Relaxed structures: In0.375Al0.1875Ga0.4375N/Al0.875Ga0.125N on In0.0625Ga0.9375N(0001)

Each layer is strained to the substrate's lattice, and an alloy is one quasirandom cell.

Bulk In0.375Al0.1875Ga0.4375N, strained in its (0001) plane (3 Al, 7 Ga, 6 In and 16 N atoms), relaxed in r2SCAN+rVV10:
32
Lattice="6.408 0 0 -3.204 5.5495 0 0 0 10.9024" pbc="T T T"
N 1.597 0.949 0.507
N 0.138 3.759 0.545
N 4.808 0.779 0.552
N 3.058 3.768 0.57
In -1.597 4.62 1.341
Al 1.584 4.635 1.287
In 3.218 1.847 1.387
In -0.015 1.851 1.415
N 1.517 4.734 3.228
N 3.244 1.742 3.503
N -1.523 4.68 3.473
N -0.042 1.825 3.578
Al 4.78 0.886 4.11
Ga 0.036 3.738 4.074
Ga 1.626 0.93 4.154
In 3.149 3.727 4.17
N 4.719 0.844 6.028
N 0.128 3.764 5.996
N 1.704 0.974 6.071
N 3.123 3.651 6.282
Ga 3.221 1.82 6.838
In -0.016 1.855 6.834
In -1.548 4.621 6.913
Ga 1.587 4.632 6.859
N 3.213 1.837 8.822
N 1.545 4.604 8.827
N -0.016 1.899 8.976
N -1.564 4.588 9.039
Ga 1.605 0.938 9.526
Ga 4.796 0.899 9.53
Ga 3.164 3.692 9.521
Al 0.026 3.704 9.58

A superlattice of the two layers (27 Al, 11 Ga, 10 In and 48 N atoms), relaxed in r2SCAN:
96
Lattice="6.408 0 0 -3.204 5.5495 0 0 0 31.0974" pbc="T T T"
N 1.58 0.938 0.534
N 4.811 0.785 0.593
N 0.122 3.762 0.618
N 3.064 3.779 0.632
Al 1.583 4.643 1.319
In 3.207 1.842 1.394
In -1.601 4.629 1.401
In -0.018 1.849 1.452
N 1.51 4.737 3.274
N 3.238 1.739 3.529
N -1.527 4.683 3.536
N -0.046 1.826 3.627
Al 4.773 0.889 4.13
Ga 0.034 3.738 4.101
Ga 1.623 0.935 4.179
In 3.141 3.722 4.181
N 0.129 3.767 6.032
N 4.713 0.847 6.06
N 1.705 0.98 6.106
N 3.12 3.652 6.308
In -0.02 1.856 6.839
Ga 3.221 1.826 6.853
In -1.553 4.622 6.915
Ga 1.588 4.634 6.872
N 3.215 1.841 8.849
N 1.55 4.608 8.85
N -0.016 1.901 8.995
N -1.563 4.59 9.059
Ga 1.606 0.941 9.519
Ga 4.798 0.902 9.53
Ga 3.166 3.695 9.523
Al 0.029 3.707 9.574
N 1.601 0.955 11.41
N 0.148 3.763 11.447
N 4.811 0.778 11.469
N 3.058 3.768 11.495
In -1.587 4.623 12.209
Al 1.584 4.637 12.187
In 3.22 1.841 12.282
In -0.01 1.859 12.294
N 1.502 4.737 14.143
N 3.24 1.73 14.417
N -1.505 4.687 14.352
N -0.035 1.833 14.464
Ga 1.611 0.922 15.038
Al 4.798 0.898 14.991
Ga 0.024 3.73 14.984
In 3.164 3.736 14.992
N 4.811 0.895 16.912
N 1.609 0.917 16.996
N 0.02 3.706 16.965
N 3.206 3.698 17.123
Al 0 1.841 17.51
Al 3.217 1.825 17.549
Al -1.582 4.626 17.561
Al 1.599 4.628 17.579
N -0.001 1.844 19.405
N 3.214 1.83 19.431
N -1.585 4.625 19.436
N 1.596 4.629 19.454
Al 1.605 0.921 19.99
Al 4.811 0.926 20.005
Al -0.001 3.691 19.995
Al 3.215 3.692 19.97
N 1.601 0.922 21.878
N 4.811 0.966 21.883
N -0.037 3.672 21.871
N 3.245 3.676 21.856
Al 3.2 1.851 22.444
Al -1.602 4.622 22.448
Ga 1.607 4.615 22.448
Al 0.007 1.848 22.455
N 0.039 1.87 24.337
N 3.164 1.87 24.329
N -1.603 4.626 24.344
N 1.602 4.582 24.387
Al 1.602 0.923 24.925
Ga 4.803 0.934 24.926
Al -0.01 3.697 24.924
Al 3.212 3.695 24.924
N 1.6 0.924 26.821
N -0.009 3.699 26.807
N 3.206 3.698 26.808
N 4.801 0.93 26.865
Al -0.003 1.858 27.388
Al 3.2 1.858 27.395
Al -1.606 4.618 27.387
Al 1.599 4.617 27.366
N 1.596 4.621 29.237
N -0.012 1.861 29.267
N 3.204 1.861 29.278
N -1.608 4.614 29.276
Al 1.591 0.93 29.798
Al 4.805 0.909 29.819
Al 0.013 3.706 29.835
Al 3.178 3.714 29.843

A superlattice of the two layers (25 Al, 14 Ga, 9 In and 48 N atoms), relaxed in r2SCAN:
96
Lattice="6.408 0 0 -3.204 5.5495 0 0 0 31.0974" pbc="T T T"
N 3.248 1.732 0.663
N -0.043 1.823 0.743
N -1.517 4.676 0.665
N 1.524 4.723 0.717
Ga 1.626 0.93 1.335
Ga 0.009 3.715 1.334
Al 4.779 0.919 1.361
In 3.201 3.688 1.416
N 4.708 0.876 3.287
N 1.699 0.984 3.281
N 0.094 3.758 3.264
N 3.118 3.654 3.539
Ga 3.206 1.828 4.075
In -0.013 1.852 4.076
In -1.566 4.642 4.146
Ga 1.571 4.641 4.062
N 3.198 1.84 6.074
N 1.535 4.611 6.057
N -0.023 1.901 6.229
N -1.574 4.596 6.287
Ga 4.786 0.901 6.749
Ga 3.152 3.7 6.737
Ga 1.594 0.941 6.762
Al 0.019 3.711 6.799
N 4.802 0.781 8.689
N 1.589 0.952 8.655
N 0.134 3.766 8.68
N 3.05 3.775 8.708
Al 1.58 4.64 9.409
In -0.026 1.859 9.528
In 3.216 1.854 9.498
In -1.603 4.62 9.455
N 1.517 4.737 11.362
N 3.25 1.744 11.625
N -1.522 4.678 11.607
N -0.043 1.829 11.708
Ga 1.628 0.934 12.244
Al 4.781 0.889 12.221
Ga 0.04 3.738 12.185
In 3.147 3.725 12.277
N 0.144 3.766 14.125
N 4.722 0.845 14.153
N 1.715 0.986 14.168
N 3.126 3.649 14.407
Ga 3.224 1.818 14.946
In -0.004 1.851 14.922
In -1.544 4.634 14.976
Ga 1.598 4.637 14.981
N 3.212 1.828 16.954
N 1.594 4.627 16.978
N 0.006 1.846 17.083
N -1.587 4.625 17.115
Al 3.204 3.684 17.547
Al 1.617 0.926 17.604
Al 4.802 0.92 17.578
Al 0.01 3.697 17.609
N 3.235 3.666 19.441
N 1.612 0.926 19.491
N 4.802 0.959 19.466
N -0.024 3.676 19.482
Al 0.006 1.846 20.043
Al -1.602 4.618 20.037
Al 3.204 1.849 20.054
Ga 1.61 4.616 20.057
N 0.036 1.866 21.932
N 3.171 1.87 21.937
N -1.604 4.619 21.94
N 1.607 4.581 21.994
Al 1.603 0.919 22.514
Ga 4.808 0.93 22.539
Al -0.007 3.694 22.523
Al 3.214 3.695 22.534
N 1.604 0.921 24.406
N -0.003 3.697 24.413
N 3.209 3.696 24.42
N 4.806 0.925 24.48
Al 0.01 1.851 24.986
Al 3.196 1.85 24.994
Al -1.6 4.624 24.985
Al 1.603 4.613 24.991
N 0.009 1.85 26.863
N 3.197 1.85 26.876
N -1.601 4.627 26.873
N 1.604 4.618 26.878
Al 1.598 0.927 27.443
Al 4.812 0.929 27.417
Al -0.001 3.691 27.434
Al 3.208 3.697 27.444
N 1.595 0.931 29.332
N 4.816 0.972 29.293
N -0.033 3.669 29.316
N 3.241 3.679 29.334
Al -0.006 1.845 29.921
Al 3.212 1.832 29.886
Al -1.589 4.632 29.888
Ga 1.593 4.641 29.89
